Relaxed structures from a DFT study of the ligand transfer O* + NbCl5 → O-NbCl4* + Cl*, which hands Cl to a top Si atom (originally bonded to 4 O) on amorphous SiO2 with 1.4 free OH per nm²

They can include metastable forms and reference structures, such as a clean host or a free molecule. Learned potentials proposed many of the starting structures, and made any amorphous part.

A slab (Cl5H8NbO58Si29), relaxed in r2SCAN+rVV10 with the first 34 atoms held:
101
Lattice="12.0481 0 0 -0.1842 12.0409 0 0 0 27.5" pbc="T T F"
H 6.495 8.504 6
H 1.397 2.37 6.221
H 5.891 4.253 6.189
H 11.44 11.547 6.235
O 0.269 11.591 6.618
O 0.771 2.226 6.933
O 8.161 3.645 7.092
H 10.633 4.226 7.212
Si 6.606 3.958 7.436
Si 6.571 8.685 7.449
Si 0.771 0.764 7.654
O 7.192 10.182 7.743
H 2.94 4.14 7.884
Si 9.444 3.98 8.027
O 5.941 2.668 8.148
O 7.549 7.546 8.092
O 5.076 8.57 8.086
O 2.237 0.405 8.21
O 6.488 5.182 8.481
O 9.145 0.083 8.704
O 11.695 0.874 8.784
O 9.067 5.368 8.81
O 3.884 10.753 8.875
O 9.703 2.679 8.951
Si 7.654 6.183 8.968
Si 7.948 10.878 9
Si 3.326 0.06 9.347
Si 10.2 1.178 9.301
Si 4.285 9.267 9.312
O 8.806 9.659 9.647
O 2.968 8.441 9.835
O 6.863 11.426 10.101
O 5.329 9.28 10.562
O 2.308 11.819 10.685
Si 2.972 4.295 9.357
O 3.063 5.888 9.529
Si 5.34 2.508 9.636
O 4.486 1.142 9.652
O 4.329 3.698 10.003
O 1.738 3.647 10.209
O 7.375 6.418 10.545
Si 2.861 7.044 10.61
O 6.586 2.665 10.656
O 10.473 1.083 10.868
O 1.408 6.809 11.292
Si 9.109 9.538 11.277
O 9.172 3.25 11.544
O 4.099 7.127 11.67
O 10.519 10.181 11.727
Si 7.069 11.629 11.682
O 8.118 0.942 11.826
Si 7.737 2.518 11.758
Si 1.369 3.327 11.771
O 9.012 8.002 11.781
Si 10.457 2.299 11.926
O 11.81 3.164 11.891
Si 7.74 7.016 11.995
Si 5.046 8.428 11.96
O 7.943 10.333 12.083
Si 2.036 0.297 12.164
O 2.094 1.937 12.225
O 0.323 11.907 12.504
O 6.447 7.85 12.554
O 1.791 4.633 12.681
O 5.8 11.936 12.651
Si 1.217 6.171 12.777
O 4.318 9.398 13.012
Si 11.341 10.759 13.013
O 8.072 5.879 13.106
O 7.237 2.957 13.206
O 2.845 11.654 13.249
O 10.201 1.585 13.332
O 11.757 6.116 13.375
O 0.211 9.531 13.539
O 1.954 7.308 13.705
Si 3.618 10.451 14.029
Si 9.349 0.514 14.249
O 10.275 11.325 14.156
Si 6.273 0.08 14.288
O 7.709 11.719 14.303
Si 1.205 8.591 14.417
Si 8.316 5.651 14.704
Si 7.56 2.63 14.768
H 6.673 7.187 14.795
O 2.452 9.594 14.851
O 4.861 11.182 14.867
O 6.274 1.574 15.005
Si 11.419 6.365 14.969
O 9.801 6.177 15.079
O 8.839 1.732 15.269
O 7.9 4.168 15.26
O 7.227 6.693 15.419
O 0.108 7.798 15.386
O -0.01 5.2 15.903
Cl 4.677 7.896 16.215
H 0.791 5.387 16.395
Cl 7.52 9.205 17.147
Cl 5.512 5.026 17.464
Nb 6.477 7.153 17.544
Cl 8.505 6.191 18.103
Cl 5.687 7.694 19.59

A slab (Cl5H8NbO58Si29), relaxed in r2SCAN+rVV10 with the first 34 atoms held:
101
Lattice="12.0481 0 0 -0.1842 12.0409 0 0 0 27.5" pbc="T T F"
H 6.495 8.504 6
H 1.397 2.37 6.221
H 5.891 4.253 6.189
H 11.44 11.547 6.235
O 0.269 11.591 6.618
O 0.771 2.226 6.933
O 8.161 3.645 7.092
H 10.633 4.226 7.212
Si 6.606 3.958 7.436
Si 6.571 8.685 7.449
Si 0.771 0.764 7.654
O 7.192 10.182 7.743
H 2.94 4.14 7.884
Si 9.444 3.98 8.027
O 5.941 2.668 8.148
O 7.549 7.546 8.092
O 5.076 8.57 8.086
O 2.237 0.405 8.21
O 6.488 5.182 8.481
O 9.145 0.083 8.704
O 11.695 0.874 8.784
O 9.067 5.368 8.81
O 3.884 10.753 8.875
O 9.703 2.679 8.951
Si 7.654 6.183 8.968
Si 7.948 10.878 9
Si 3.326 0.06 9.347
Si 10.2 1.178 9.301
Si 4.285 9.267 9.312
O 8.806 9.659 9.647
O 2.968 8.441 9.835
O 6.863 11.426 10.101
O 5.329 9.28 10.562
O 2.308 11.819 10.685
Si 2.974 4.292 9.358
O 3.047 5.884 9.538
Si 5.339 2.506 9.633
O 4.481 1.144 9.651
O 4.334 3.7 10.003
O 1.744 3.635 10.211
O 6.593 2.636 10.641
O 7.394 6.399 10.554
Si 2.867 7.047 10.613
O 10.461 1.076 10.87
O 1.419 6.841 11.312
Si 9.109 9.515 11.275
O 9.161 3.241 11.546
O 4.1 7.122 11.673
O 10.532 10.148 11.713
Si 7.071 11.616 11.683
Si 7.727 2.512 11.759
Si 1.355 3.322 11.767
O 9.014 7.985 11.788
O 8.114 0.933 11.868
Si 10.449 2.296 11.925
O 11.797 3.167 11.871
Si 7.735 7.001 12.019
Si 5.057 8.421 11.954
O 7.959 10.333 12.083
Si 2.029 0.291 12.163
O 2.074 1.931 12.233
O 6.458 7.875 12.519
O 0.322 11.881 12.502
O 5.791 11.912 12.643
O 1.756 4.636 12.677
Si 1.198 6.174 12.772
O 4.311 9.391 12.998
Si 11.326 10.745 13.003
O 7.195 2.967 13.186
O 8.043 5.883 13.153
O 10.219 1.591 13.338
O 11.71 6.181 13.308
O 2.833 11.645 13.254
O 0.191 9.512 13.559
O 1.9 7.278 13.769
Si 3.621 10.441 14.013
O 10.238 11.32 14.112
Si 9.323 0.52 14.22
Si 6.26 0.068 14.278
O 7.691 11.704 14.318
Si 1.201 8.599 14.429
Si 7.509 2.64 14.748
Si 8.233 5.676 14.772
O 2.481 9.555 14.845
Si 11.38 6.292 14.901
O 4.858 11.16 14.866
O 6.238 1.563 14.982
O 9.796 6.082 15.094
O 8.801 1.747 15.228
O 7.789 4.164 15.275
O 0.016 7.804 15.432
O 0.203 5.129 15.604
O 7.284 6.673 15.611
H 7.686 7.482 15.941
Cl 9.448 9.103 16.518
H 0.217 5.078 16.563
Cl 0.214 10.742 16.627
Nb 11.528 8.733 17.542
Cl 1.679 8.106 17.938
Cl 10.823 6.559 18.085
Cl 11.05 9.591 19.573

A slab (Cl5H8NbO58Si29), relaxed in r2SCAN+rVV10 with the first 34 atoms held:
101
Lattice="12.0481 0 0 -0.1842 12.0409 0 0 0 27.5" pbc="T T F"
H 6.495 8.504 6
H 1.397 2.37 6.221
H 5.891 4.253 6.189
H 11.44 11.547 6.235
O 0.269 11.591 6.618
O 0.771 2.226 6.933
O 8.161 3.645 7.092
H 10.633 4.226 7.212
Si 6.606 3.958 7.436
Si 6.571 8.685 7.449
Si 0.771 0.764 7.654
O 7.192 10.182 7.743
H 2.94 4.14 7.884
Si 9.444 3.98 8.027
O 5.941 2.668 8.148
O 7.549 7.546 8.092
O 5.076 8.57 8.086
O 2.237 0.405 8.21
O 6.488 5.182 8.481
O 9.145 0.083 8.704
O 11.695 0.874 8.784
O 9.067 5.368 8.81
O 3.884 10.753 8.875
O 9.703 2.679 8.951
Si 7.654 6.183 8.968
Si 7.948 10.878 9
Si 3.326 0.06 9.347
Si 10.2 1.178 9.301
Si 4.285 9.267 9.312
O 8.806 9.659 9.647
O 2.968 8.441 9.835
O 6.863 11.426 10.101
O 5.329 9.28 10.562
O 2.308 11.819 10.685
Si 2.966 4.292 9.356
O 3.054 5.885 9.526
Si 5.337 2.51 9.635
O 4.485 1.143 9.652
O 4.322 3.697 10.002
O 1.731 3.648 10.211
O 7.415 6.396 10.561
Si 2.867 7.044 10.605
O 6.581 2.673 10.653
O 10.466 1.078 10.867
O 1.409 6.82 11.288
Si 9.113 9.535 11.276
O 9.169 3.253 11.534
O 4.098 7.121 11.668
O 10.527 10.182 11.721
Si 7.069 11.626 11.68
O 8.1 0.948 11.831
Si 7.731 2.526 11.754
Si 1.366 3.317 11.772
O 9.028 8.004 11.787
Si 10.448 2.297 11.921
O 11.808 3.153 11.895
Si 7.756 7.013 12.022
Si 5.057 8.417 11.955
O 7.958 10.344 12.083
Si 2.035 0.298 12.163
O 2.107 1.936 12.219
O 6.46 7.861 12.514
O 0.316 11.926 12.497
O 5.793 11.916 12.647
O 1.783 4.63 12.68
Si 1.213 6.165 12.757
O 4.312 9.381 13.009
Si 11.339 10.773 13.004
O 7.234 2.975 13.199
O 8.115 5.921 13.174
O 10.17 1.579 13.317
O 11.742 6.109 13.345
O 2.829 11.634 13.252
O 0.234 9.556 13.526
O 1.934 7.283 13.724
Si 3.618 10.437 14.02
Si 9.337 0.512 14.245
O 10.27 11.326 14.151
Si 6.266 0.068 14.28
O 7.7 11.708 14.312
Si 1.201 8.598 14.402
Si 7.536 2.63 14.759
Si 8.288 5.663 14.78
Si 11.412 6.372 14.926
O 2.471 9.558 14.862
O 4.858 11.163 14.866
O 6.255 1.565 14.985
O 9.86 6.025 15.158
O 8.818 1.732 15.258
O 7.823 4.158 15.296
Cl 0.427 2.189 15.378
O 0.066 7.813 15.35
O 7.352 6.735 15.544
O 0.259 5.303 15.853
H 1.174 5.622 15.917
H 6.925 6.473 16.361
Cl 2.78 4.042 16.654
Nb 0.568 3.493 17.311
Cl 10.326 3.593 17.463
Cl 1.009 1.773 18.703
Cl 0.75 5.173 18.917

A slab (Cl5H8NbO58Si29), relaxed in r2SCAN+rVV10 with the first 34 atoms held:
101
Lattice="12.0481 0 0 -0.1842 12.0409 0 0 0 27.5" pbc="T T F"
H 6.495 8.504 6
H 1.397 2.37 6.221
H 5.891 4.253 6.189
H 11.44 11.547 6.235
O 0.269 11.591 6.618
O 0.771 2.226 6.933
O 8.161 3.645 7.092
H 10.633 4.226 7.212
Si 6.606 3.958 7.436
Si 6.571 8.685 7.449
Si 0.771 0.764 7.654
O 7.192 10.182 7.743
H 2.94 4.14 7.884
Si 9.444 3.98 8.027
O 5.941 2.668 8.148
O 7.549 7.546 8.092
O 5.076 8.57 8.086
O 2.237 0.405 8.21
O 6.488 5.182 8.481
O 9.145 0.083 8.704
O 11.695 0.874 8.784
O 9.067 5.368 8.81
O 3.884 10.753 8.875
O 9.703 2.679 8.951
Si 7.654 6.183 8.968
Si 7.948 10.878 9
Si 3.326 0.06 9.347
Si 10.2 1.178 9.301
Si 4.285 9.267 9.312
O 8.806 9.659 9.647
O 2.968 8.441 9.835
O 6.863 11.426 10.101
O 5.329 9.28 10.562
O 2.308 11.819 10.685
Si 3.032 4.296 9.38
O 4.461 1.151 9.641
Si 5.363 2.47 9.625
O 2.994 5.881 9.63
O 4.426 3.72 10.014
O 1.825 3.595 10.214
O 6.702 2.347 10.531
O 7.338 6.409 10.537
Si 2.815 7.075 10.681
O 10.4 1.075 10.879
Si 9.129 9.453 11.259
O 1.39 6.929 11.459
O 9.113 3.211 11.597
O 10.584 10.032 11.645
O 11.781 3.249 11.695
O 4.072 7.138 11.713
Si 7.073 11.547 11.699
Si 7.697 2.463 11.768
Si 1.355 3.367 11.761
O 8.982 7.929 11.777
Si 10.481 2.337 11.895
Si 7.664 6.992 12.014
Si 5.031 8.438 11.951
O 7.998 10.299 12.074
Si 2.009 0.312 12.15
O 8.173 0.867 12.163
O 1.987 1.946 12.248
O 6.434 7.922 12.523
O 0.33 11.81 12.467
O 5.772 11.841 12.603
O 1.772 4.682 12.665
Si 1.105 6.187 12.894
O 4.257 9.44 12.923
O 6.876 3.015 12.998
Si 11.27 10.727 12.956
O 7.846 5.833 13.116
O 2.881 11.757 13.222
O 10.377 1.663 13.338
O 11.646 5.877 13.415
O 0.062 9.546 13.716
O 10.054 11.371 13.844
Si 9.141 0.594 13.908
Si 3.632 10.515 13.944
O 1.633 7.322 13.97
Si 6.03 12.038 14.262
H 11.195 2.754 14.376
O 7.614 11.669 14.387
Si 7.143 2.657 14.572
O 11.77 3.495 14.645
Si 1.211 8.78 14.566
Si 11.173 4.982 14.716
Si 8.024 5.436 14.701
O 6 1.514 14.849
O 8.565 1.907 14.795
O 9.579 5.022 14.815
O 2.518 9.703 14.788
O 4.854 11.095 14.863
O 7.147 4.136 15.206
O 7.559 6.619 15.675
H 8.142 7.37 15.843
Cl 9.639 9.012 16.037
O 0.583 8.647 16.08
Cl 11.955 5.748 16.431
Cl 11.119 11.655 17.139
Nb 11.569 9.42 17.369
Cl 1.341 9.931 18.705
Cl 10.675 8.121 19.014

A slab (Cl5H8NbO58Si29), relaxed in r2SCAN+rVV10 with the first 34 atoms held:
101
Lattice="12.0481 0 0 -0.1842 12.0409 0 0 0 27.5" pbc="T T F"
H 6.495 8.504 6
H 1.397 2.37 6.221
H 5.891 4.253 6.189
H 11.44 11.547 6.235
O 0.269 11.591 6.618
O 0.771 2.226 6.933
O 8.161 3.645 7.092
H 10.633 4.226 7.212
Si 6.606 3.958 7.436
Si 6.571 8.685 7.449
Si 0.771 0.764 7.654
O 7.192 10.182 7.743
H 2.94 4.14 7.884
Si 9.444 3.98 8.027
O 5.941 2.668 8.148
O 7.549 7.546 8.092
O 5.076 8.57 8.086
O 2.237 0.405 8.21
O 6.488 5.182 8.481
O 9.145 0.083 8.704
O 11.695 0.874 8.784
O 9.067 5.368 8.81
O 3.884 10.753 8.875
O 9.703 2.679 8.951
Si 7.654 6.183 8.968
Si 7.948 10.878 9
Si 3.326 0.06 9.347
Si 10.2 1.178 9.301
Si 4.285 9.267 9.312
O 8.806 9.659 9.647
O 2.968 8.441 9.835
O 6.863 11.426 10.101
O 5.329 9.28 10.562
O 2.308 11.819 10.685
Si 2.969 4.311 9.373
Si 5.334 2.518 9.63
O 2.958 5.897 9.621
O 4.468 1.16 9.655
O 4.352 3.736 9.99
O 1.768 3.627 10.235
O 7.357 6.407 10.54
O 6.601 2.634 10.625
Si 2.824 7.081 10.686
O 10.453 1.067 10.862
Si 9.132 9.494 11.281
O 1.413 6.93 11.484
O 9.161 3.226 11.592
O 4.085 7.151 11.715
Si 7.094 11.606 11.677
Si 7.722 2.5 11.754
O 11.794 3.153 11.791
Si 1.345 3.34 11.785
O 8.999 7.956 11.78
O 10.562 10.083 11.777
O 8.117 0.929 11.864
Si 10.461 2.28 11.932
Si 7.7 6.993 12.005
Si 5.063 8.438 11.951
O 7.995 10.336 12.084
Si 2.052 0.3 12.171
O 2.042 1.938 12.256
O 6.462 7.906 12.523
O 0.39 11.784 12.559
O 1.713 4.656 12.724
O 5.837 11.885 12.667
Si 1.125 6.194 12.915
O 4.353 9.45 12.963
O 7.896 5.828 13.113
Si 11.358 10.681 13.074
O 7.139 2.937 13.167
O 2.953 11.751 13.227
O 10.285 1.436 13.279
O 11.622 6.034 13.385
O 0.181 9.459 13.718
O 1.747 7.268 14.001
Si 3.724 10.532 13.969
Si 9.371 0.471 14.221
O 10.278 11.26 14.193
Si 6.324 0.036 14.293
O 10.779 3.75 14.289
O 7.746 11.682 14.358
Si 1.334 8.731 14.592
Si 7.452 2.613 14.724
Si 10.954 5.301 14.679
Si 7.974 5.618 14.744
O 2.617 9.694 14.816
H 10.295 3.14 14.864
O 4.944 11.144 14.892
O 6.253 1.513 15.007
O 8.839 1.803 15.134
O 9.531 5.927 15.096
O 7.554 4.123 15.3
O 6.999 6.624 15.535
H 7.274 7.537 15.644
O 0.686 8.552 16.093
Cl 0.147 5.443 16.288
Cl 9.738 8.879 16.51
Nb 11.825 9.275 17.522
Cl 11.297 11.52 17.474
Cl 1.756 9.848 18.598
Cl 11.278 7.851 19.215

A slab (Cl5H8NbO58Si29), relaxed in r2SCAN+rVV10 with the first 34 atoms held:
101
Lattice="12.0481 0 0 -0.1842 12.0409 0 0 0 27.5" pbc="T T F"
H 6.495 8.504 6
H 1.397 2.37 6.221
H 5.891 4.253 6.189
H 11.44 11.547 6.235
O 0.269 11.591 6.618
O 0.771 2.226 6.933
O 8.161 3.645 7.092
H 10.633 4.226 7.212
Si 6.606 3.958 7.436
Si 6.571 8.685 7.449
Si 0.771 0.764 7.654
O 7.192 10.182 7.743
H 2.94 4.14 7.884
Si 9.444 3.98 8.027
O 5.941 2.668 8.148
O 7.549 7.546 8.092
O 5.076 8.57 8.086
O 2.237 0.405 8.21
O 6.488 5.182 8.481
O 9.145 0.083 8.704
O 11.695 0.874 8.784
O 9.067 5.368 8.81
O 3.884 10.753 8.875
O 9.703 2.679 8.951
Si 7.654 6.183 8.968
Si 7.948 10.878 9
Si 3.326 0.06 9.347
Si 10.2 1.178 9.301
Si 4.285 9.267 9.312
O 8.806 9.659 9.647
O 2.968 8.441 9.835
O 6.863 11.426 10.101
O 5.329 9.28 10.562
O 2.308 11.819 10.685
Si 2.97 4.311 9.373
Si 5.335 2.518 9.63
O 2.958 5.897 9.62
O 4.468 1.16 9.655
O 4.353 3.736 9.99
O 1.77 3.626 10.235
O 7.357 6.407 10.54
O 6.602 2.632 10.624
Si 2.824 7.081 10.685
O 10.451 1.066 10.862
Si 9.133 9.493 11.281
O 1.413 6.929 11.483
O 9.161 3.225 11.594
O 4.086 7.15 11.714
Si 7.094 11.605 11.677
Si 7.721 2.5 11.754
O 11.794 3.152 11.789
Si 1.345 3.339 11.784
O 8.999 7.956 11.779
O 10.562 10.082 11.776
O 8.115 0.928 11.869
Si 10.461 2.279 11.932
Si 7.7 6.993 12.004
Si 5.063 8.437 11.951
O 7.996 10.336 12.084
Si 2.052 0.299 12.171
O 2.041 1.937 12.256
O 6.463 7.906 12.523
O 0.391 11.783 12.56
O 1.712 4.655 12.724
O 5.836 11.883 12.667
Si 1.125 6.193 12.914
O 4.352 9.448 12.964
O 7.897 5.827 13.111
Si 11.358 10.68 13.074
O 7.136 2.94 13.165
O 2.953 11.75 13.227
O 10.288 1.433 13.279
O 11.621 6.035 13.382
O 0.18 9.458 13.717
O 1.747 7.267 14
Si 3.723 10.531 13.97
Si 9.37 0.47 14.219
O 10.278 11.258 14.193
Si 6.324 0.034 14.294
O 10.768 3.752 14.279
O 7.746 11.679 14.36
Si 1.333 8.729 14.591
Si 7.45 2.614 14.722
Si 10.95 5.301 14.675
Si 7.973 5.619 14.742
O 2.616 9.693 14.816
H 10.287 3.141 14.856
O 4.944 11.142 14.893
O 6.252 1.512 15.005
O 8.837 1.804 15.13
O 9.53 5.929 15.096
O 7.553 4.124 15.299
O 6.997 6.626 15.531
H 7.274 7.539 15.639
O 0.683 8.546 16.091
Cl 0.147 5.432 16.282
Cl 9.736 8.881 16.498
Nb 11.819 9.264 17.522
Cl 11.302 11.51 17.486
Cl 1.751 9.818 18.608
Cl 11.256 7.837 19.207

A slab (Cl5H8NbO58Si29), relaxed in r2SCAN+rVV10 with the first 34 atoms held:
101
Lattice="12.0481 0 0 -0.1842 12.0409 0 0 0 27.5" pbc="T T F"
H 6.495 8.504 6
H 1.397 2.37 6.221
H 5.891 4.253 6.189
H 11.44 11.547 6.235
O 0.269 11.591 6.618
O 0.771 2.226 6.933
O 8.161 3.645 7.092
H 10.633 4.226 7.212
Si 6.606 3.958 7.436
Si 6.571 8.685 7.449
Si 0.771 0.764 7.654
O 7.192 10.182 7.743
H 2.94 4.14 7.884
Si 9.444 3.98 8.027
O 5.941 2.668 8.148
O 7.549 7.546 8.092
O 5.076 8.57 8.086
O 2.237 0.405 8.21
O 6.488 5.182 8.481
O 9.145 0.083 8.704
O 11.695 0.874 8.784
O 9.067 5.368 8.81
O 3.884 10.753 8.875
O 9.703 2.679 8.951
Si 7.654 6.183 8.968
Si 7.948 10.878 9
Si 3.326 0.06 9.347
Si 10.2 1.178 9.301
Si 4.285 9.267 9.312
O 8.806 9.659 9.647
O 2.968 8.441 9.835
O 6.863 11.426 10.101
O 5.329 9.28 10.562
O 2.308 11.819 10.685
Si 2.946 4.308 9.373
O 4.469 1.156 9.649
Si 5.324 2.518 9.628
O 2.953 5.895 9.606
O 4.323 3.721 9.991
O 1.727 3.653 10.242
O 7.325 6.411 10.534
O 6.576 2.631 10.639
Si 2.827 7.077 10.674
O 10.475 1.096 10.873
Si 9.125 9.479 11.286
O 9.134 3.246 11.546
O 1.414 6.948 11.462
Si 7.716 2.486 11.747
O 4.091 7.131 11.7
Si 7.099 11.597 11.674
O 8.134 0.917 11.836
Si 1.325 3.369 11.801
O 8.972 7.934 11.765
O 10.55 10.068 11.806
Si 10.433 2.318 11.93
O 11.767 3.207 11.887
Si 5.046 8.435 11.94
Si 7.659 6.989 12.003
O 7.983 10.317 12.081
Si 2.037 0.321 12.161
O 2.035 1.963 12.243
O 6.443 7.924 12.536
O 0.349 11.853 12.511
O 5.821 11.875 12.633
O 1.697 4.691 12.728
Si 1.086 6.221 12.884
O 4.292 9.453 12.906
O 7.792 5.809 13.103
Si 11.349 10.74 13.07
O 7.167 2.885 13.18
O 11.551 6.059 13.237
O 2.907 11.748 13.239
O 10.212 1.619 13.35
O 0.236 9.578 13.733
Si 3.707 10.523 13.947
O 1.659 7.298 13.994
Si 9.336 0.556 14.244
O 10.266 11.362 14.16
Si 6.303 0 14.261
O 7.734 11.694 14.312
Si 1.336 8.775 14.603
Si 7.933 5.405 14.694
Si 10.8 6.119 14.678
Si 7.356 2.55 14.759
O 9.542 5.134 14.814
O 2.664 9.658 14.832
Cl 9.976 8.01 14.905
O 4.949 11.083 14.859
O 6.149 1.457 14.98
O 8.73 1.777 15.221
O 7.255 4.054 15.329
H 7.523 7.461 15.458
O 7.295 6.547 15.636
O 11.92 5.809 15.785
O 0.741 8.616 16.138
Cl 0.641 11.563 16.632
H 11.766 6.063 16.705
Nb -0.002 9.519 17.567
Cl 9.897 10.323 17.673
Cl 11.264 7.477 18.473
Cl 1.372 9.826 19.344

A slab (Cl5H8NbO58Si29), relaxed in r2SCAN+rVV10 with the first 34 atoms held:
101
Lattice="12.0481 0 0 -0.1842 12.0409 0 0 0 27.5" pbc="T T F"
H 6.495 8.504 6
H 1.397 2.37 6.221
H 5.891 4.253 6.189
H 11.44 11.547 6.235
O 0.269 11.591 6.618
O 0.771 2.226 6.933
O 8.161 3.645 7.092
H 10.633 4.226 7.212
Si 6.606 3.958 7.436
Si 6.571 8.685 7.449
Si 0.771 0.764 7.654
O 7.192 10.182 7.743
H 2.94 4.14 7.884
Si 9.444 3.98 8.027
O 5.941 2.668 8.148
O 7.549 7.546 8.092
O 5.076 8.57 8.086
O 2.237 0.405 8.21
O 6.488 5.182 8.481
O 9.145 0.083 8.704
O 11.695 0.874 8.784
O 9.067 5.368 8.81
O 3.884 10.753 8.875
O 9.703 2.679 8.951
Si 7.654 6.183 8.968
Si 7.948 10.878 9
Si 3.326 0.06 9.347
Si 10.2 1.178 9.301
Si 4.285 9.267 9.312
O 8.806 9.659 9.647
O 2.968 8.441 9.835
O 6.863 11.426 10.101
O 5.329 9.28 10.562
O 2.308 11.819 10.685
Si 2.946 4.308 9.373
O 4.469 1.156 9.649
Si 5.324 2.518 9.628
O 2.953 5.895 9.606
O 4.323 3.721 9.991
O 1.727 3.653 10.241
O 7.325 6.41 10.534
O 6.576 2.632 10.639
Si 2.826 7.077 10.673
O 10.475 1.097 10.873
Si 9.125 9.479 11.286
O 9.134 3.247 11.545
O 1.413 6.948 11.461
Si 7.716 2.486 11.747
O 4.091 7.132 11.7
Si 7.099 11.597 11.674
O 8.134 0.917 11.835
Si 1.325 3.37 11.801
O 8.972 7.934 11.766
O 10.55 10.069 11.807
Si 10.433 2.319 11.93
O 11.767 3.207 11.887
Si 5.046 8.435 11.94
Si 7.659 6.989 12.004
O 7.983 10.317 12.081
Si 2.037 0.321 12.161
O 2.035 1.963 12.242
O 6.443 7.924 12.536
O 0.349 11.852 12.511
O 5.82 11.877 12.633
O 1.697 4.691 12.728
Si 1.085 6.221 12.883
O 4.292 9.454 12.906
O 7.793 5.809 13.103
Si 11.349 10.741 13.071
O 7.168 2.884 13.18
O 11.55 6.059 13.237
O 2.907 11.748 13.239
O 10.211 1.62 13.35
O 0.236 9.578 13.735
Si 3.707 10.523 13.947
O 1.66 7.298 13.993
Si 9.336 0.557 14.244
O 10.266 11.364 14.161
Si 6.303 0.001 14.26
O 7.734 11.695 14.311
Si 1.336 8.774 14.603
Si 7.935 5.405 14.695
Si 10.802 6.117 14.679
Si 7.356 2.55 14.759
O 9.543 5.133 14.814
O 2.664 9.658 14.832
Cl 9.98 8.009 14.911
O 4.949 11.083 14.859
O 6.149 1.457 14.98
O 8.73 1.777 15.222
O 7.255 4.055 15.328
H 7.528 7.461 15.463
O 7.298 6.546 15.638
O 11.925 5.804 15.783
O 0.745 8.612 16.138
Cl 0.651 11.558 16.641
H 11.782 6.069 16.701
Nb 0.01 9.511 17.575
Cl 9.91 10.314 17.692
Cl 11.284 7.465 18.478
Cl 1.393 9.814 19.346
